Relaxed structures: Fm-3m TiN(100) on Pm-3m MgAu(110)

10 cells of TiN(100) on 6 of MgAu(110), with [021] along [1-10]; the film is strained by +3.1% and −2.8% in the plane and +0.1% along its normal. The learned potential PET-MAD placed the film on the substrate, for up to three pairs of terminations. DFT then relaxed up to 6 Å on each side of the interface, with the rest of the substrate held and the rest of the film rigid, and the same atoms of each slab alone.

The interface (30 Au, 30 Mg, 60 N and 60 Ti atoms), relaxed in r2SCAN+rVV10:
180
Lattice="0 9.2018 0 -9.7599 0 0 0 0 35.84" pbc="T T F"
Mg -6.507 0 6.644
Mg -3.254 0 6.644
Mg 0 0 6.644
Mg -6.507 4.601 6.644
Mg -3.254 4.601 6.644
Mg 0 4.601 6.644
Au -8.133 2.298 6.808
Au -4.88 2.298 6.808
Au -1.626 2.298 6.808
Au -8.133 6.899 6.808
Au -4.88 6.899 6.808
Au -1.626 6.899 6.808
Au -8.136 -0.001 9
Au -4.883 -0.001 9
Au -1.63 -0.001 9
Mg -6.508 2.301 9.003
Mg -3.255 2.301 9.003
Mg -0.002 2.301 9.003
Au -8.136 4.6 9
Au -4.883 4.6 9
Au -1.63 4.6 9
Mg -6.508 6.902 9.003
Mg -3.255 6.902 9.003
Mg -0.002 6.902 9.003
Mg -6.507 0 11.296
Mg -3.253 0 11.296
Mg 0 0 11.296
Au -8.133 2.3 11.296
Au -4.88 2.3 11.296
Au -1.627 2.3 11.296
Mg -6.507 4.601 11.296
Mg -3.253 4.601 11.296
Mg 0 4.601 11.296
Au -8.133 6.901 11.296
Au -4.88 6.901 11.296
Au -1.627 6.901 11.296
Au -4.912 0.028 13.531
Au -8.102 9.166 13.532
Mg -9.718 2.302 13.574
Mg -6.55 2.334 13.581
Mg -3.204 2.316 13.598
Mg -6.466 6.859 13.584
Mg -3.298 6.892 13.575
Mg -0.051 6.876 13.602
Au -1.626 9.197 13.567
Au -8.194 4.616 13.669
Au -4.822 4.575 13.669
Au -1.629 4.596 13.708
Mg -3.276 0.108 15.734
Mg -9.735 9.082 15.735
Au -4.872 2.292 15.775
Au -8.143 6.894 15.781
Mg -6.505 9.197 15.831
Au -8.078 2.306 15.936
Au -1.365 2.279 15.865
Mg -6.511 4.591 15.896
Au -4.943 6.88 15.939
Au -1.897 6.909 15.868
Mg -3.218 4.422 16.184
Mg -0.048 4.764 16.183
N -3.121 4.149 18.507
N -0.166 5.031 18.507
N -5.068 0.437 18.62
N -2.151 1.354 18.645
Ti -4.114 2.263 18.624
N -6.05 3.223 18.647
N -6.997 5.956 18.648
Ti -8.935 6.917 18.626
N -1.138 7.825 18.646
N -7.983 8.743 18.621
Ti -0.195 0.472 18.739
Ti -7.027 1.376 18.676
N -8.979 2.289 18.69
Ti -1.168 3.174 18.654
Ti -7.976 4.103 18.698
Ti -5.069 5.076 18.699
Ti -2.118 6.006 18.655
N -4.07 6.89 18.689
Ti -6.024 7.803 18.675
Ti -3.096 8.707 18.739
N -0.183 0.449 20.729
Ti -5.07 0.457 20.745
N -7.017 1.369 20.711
N -4.091 2.291 20.689
Ti -6.024 3.212 20.746
N -1.161 3.212 20.699
N -7.987 4.129 20.714
Ti -3.103 4.129 20.717
N -5.061 5.05 20.714
Ti -0.184 5.05 20.717
Ti -7.024 5.968 20.746
N -2.127 5.968 20.699
N -8.957 6.888 20.69
N -6.032 7.811 20.711
Ti -7.978 8.722 20.746
N -3.106 8.73 20.728
Ti -2.157 1.387 20.754
Ti -8.97 2.301 20.764
Ti -4.08 6.879 20.764
Ti -1.133 7.793 20.755
Ti -0.181 0.45 22.817
Ti -7.012 1.367 22.817
Ti -4.086 2.291 22.811
Ti -1.165 3.213 22.807
Ti -7.994 4.13 22.815
Ti -5.055 5.049 22.815
Ti -2.125 5.966 22.807
Ti -8.964 6.889 22.811
Ti -6.038 7.812 22.817
Ti -3.108 8.729 22.817
N -5.061 0.45 22.87
N -2.136 1.371 22.871
N -8.969 2.291 22.875
N -6.038 3.209 22.869
N -3.109 4.129 22.855
N -0.181 5.05 22.855
N -7.011 5.97 22.869
N -4.081 6.889 22.875
N -1.154 7.808 22.871
N -7.989 8.729 22.87
N -0.179 0.448 24.938
N -7.011 1.368 24.938
N -4.083 2.289 24.938
N -1.155 3.209 24.938
N -7.987 4.129 24.938
N -5.059 5.049 24.938
N -2.131 5.969 24.938
N -8.963 6.889 24.938
N -6.035 7.81 24.938
N -3.107 8.73 24.938
Ti -5.062 0.449 24.967
Ti -2.134 1.369 24.967
Ti -8.966 2.289 24.967
Ti -6.038 3.209 24.967
Ti -3.11 4.13 24.967
Ti -0.182 5.05 24.967
Ti -7.014 5.97 24.967
Ti -4.086 6.89 24.967
Ti -1.158 7.81 24.967
Ti -7.99 8.731 24.967
Ti -0.181 0.447 27.047
Ti -7.013 1.367 27.047
Ti -4.085 2.287 27.047
Ti -1.157 3.207 27.047
Ti -7.989 4.127 27.047
Ti -5.061 5.047 27.047
Ti -2.133 5.968 27.047
Ti -8.965 6.888 27.047
Ti -6.037 7.808 27.047
Ti -3.109 8.728 27.047
N -5.059 0.447 27.067
N -2.131 1.367 27.067
N -8.963 2.288 27.067
N -6.035 3.208 27.067
N -3.107 4.128 27.067
N -0.18 5.048 27.067
N -7.011 5.968 27.067
N -4.083 6.888 27.067
N -1.155 7.809 27.067
N -7.987 8.729 27.067
Ti -5.058 0.447 29.046
Ti -2.13 1.367 29.046
Ti -8.962 2.287 29.046
Ti -6.034 3.207 29.046
Ti -3.106 4.127 29.046
Ti -0.178 5.047 29.046
Ti -7.01 5.968 29.046
Ti -4.082 6.888 29.046
Ti -1.154 7.808 29.046
Ti -7.986 8.728 29.046
N -0.177 0.448 29.226
N -7.009 1.369 29.226
N -4.081 2.289 29.226
N -1.153 3.209 29.226
N -7.985 4.129 29.226
N -5.057 5.049 29.226
N -2.129 5.969 29.226
N -8.961 6.889 29.226
N -6.033 7.81 29.226
N -3.105 8.73 29.226

The strained slab of Fm-3m TiN(100) alone (60 N and 60 Ti atoms), relaxed in r2SCAN+rVV10:
120
Lattice="0 9.2018 0 -9.7599 0 0 0 0 24" pbc="T T F"
N -5.062 0.446 6.681
N -2.134 1.367 6.682
N -8.966 2.287 6.681
N -6.038 3.207 6.681
N -3.11 4.127 6.682
N -0.182 5.047 6.681
N -7.014 5.967 6.681
N -4.086 6.888 6.682
N -1.158 7.808 6.681
N -7.99 8.728 6.681
Ti -0.181 0.446 6.853
Ti -7.013 1.366 6.853
Ti -4.085 2.287 6.853
Ti -1.158 3.207 6.853
Ti -7.989 4.127 6.853
Ti -5.062 5.047 6.853
Ti -2.134 5.967 6.853
Ti -8.966 6.888 6.853
Ti -6.038 7.808 6.853
Ti -3.11 8.728 6.853
N -0.182 0.447 8.828
N -7.013 1.367 8.828
N -4.085 2.287 8.829
N -1.157 3.207 8.828
N -7.989 4.127 8.828
N -5.061 5.047 8.829
N -2.134 5.968 8.829
N -8.965 6.888 8.829
N -6.038 7.808 8.828
N -3.11 8.728 8.828
Ti -5.062 0.447 8.868
Ti -2.134 1.367 8.868
Ti -8.965 2.287 8.869
Ti -6.037 3.207 8.868
Ti -3.109 4.127 8.869
Ti -0.182 5.048 8.869
Ti -7.013 5.968 8.868
Ti -4.085 6.887 8.869
Ti -1.157 7.808 8.869
Ti -7.99 8.728 8.869
Ti -0.181 0.447 10.919
Ti -7.014 1.367 10.919
Ti -4.085 2.287 10.92
Ti -1.157 3.207 10.92
Ti -7.99 4.128 10.92
Ti -5.062 5.048 10.92
Ti -2.134 5.968 10.92
Ti -8.965 6.888 10.92
Ti -6.037 7.808 10.92
Ti -3.11 8.729 10.92
N -5.061 0.447 10.977
N -2.133 1.367 10.977
N -8.965 2.287 10.977
N -6.037 3.207 10.977
N -3.11 4.128 10.977
N -0.182 5.048 10.977
N -7.013 5.968 10.977
N -4.085 6.888 10.977
N -1.157 7.808 10.977
N -7.989 8.728 10.977
N -0.18 0.447 13.043
N -7.012 1.367 13.043
N -4.084 2.287 13.043
N -1.156 3.207 13.043
N -7.988 4.127 13.043
N -5.06 5.048 13.043
N -2.132 5.968 13.043
N -8.964 6.888 13.043
N -6.036 7.808 13.043
N -3.108 8.728 13.043
Ti -5.063 0.447 13.072
Ti -2.135 1.368 13.072
Ti -8.967 2.288 13.072
Ti -6.039 3.208 13.072
Ti -3.111 4.128 13.072
Ti -0.183 5.048 13.072
Ti -7.015 5.969 13.072
Ti -4.087 6.889 13.072
Ti -1.159 7.809 13.072
Ti -7.991 8.729 13.072
N -5.06 0.446 15.172
Ti -0.182 0.445 15.152
Ti -7.014 1.365 15.152
N -2.132 1.366 15.172
N -8.964 2.286 15.172
Ti -4.086 2.285 15.152
N -6.036 3.206 15.172
Ti -1.158 3.206 15.152
Ti -7.99 4.126 15.152
N -3.108 4.126 15.172
Ti -5.062 5.046 15.152
N -0.18 5.046 15.172
N -7.012 5.967 15.172
Ti -2.134 5.966 15.152
Ti -8.966 6.886 15.152
N -4.084 6.887 15.172
Ti -6.038 7.806 15.152
N -1.156 7.807 15.172
N -7.988 8.727 15.172
Ti -3.11 8.726 15.152
Ti -5.059 0.445 17.151
Ti -2.131 1.365 17.151
Ti -8.963 2.285 17.151
Ti -6.035 3.205 17.151
Ti -3.107 4.126 17.151
Ti -0.179 5.046 17.151
Ti -7.011 5.966 17.151
Ti -4.083 6.886 17.151
Ti -1.155 7.806 17.151
Ti -7.987 8.726 17.151
N -0.178 0.447 17.331
N -7.01 1.367 17.331
N -4.082 2.287 17.331
N -1.154 3.207 17.331
N -7.986 4.127 17.331
N -5.058 5.048 17.331
N -2.13 5.968 17.331
N -8.962 6.888 17.331
N -6.034 7.808 17.331
N -3.106 8.728 17.331
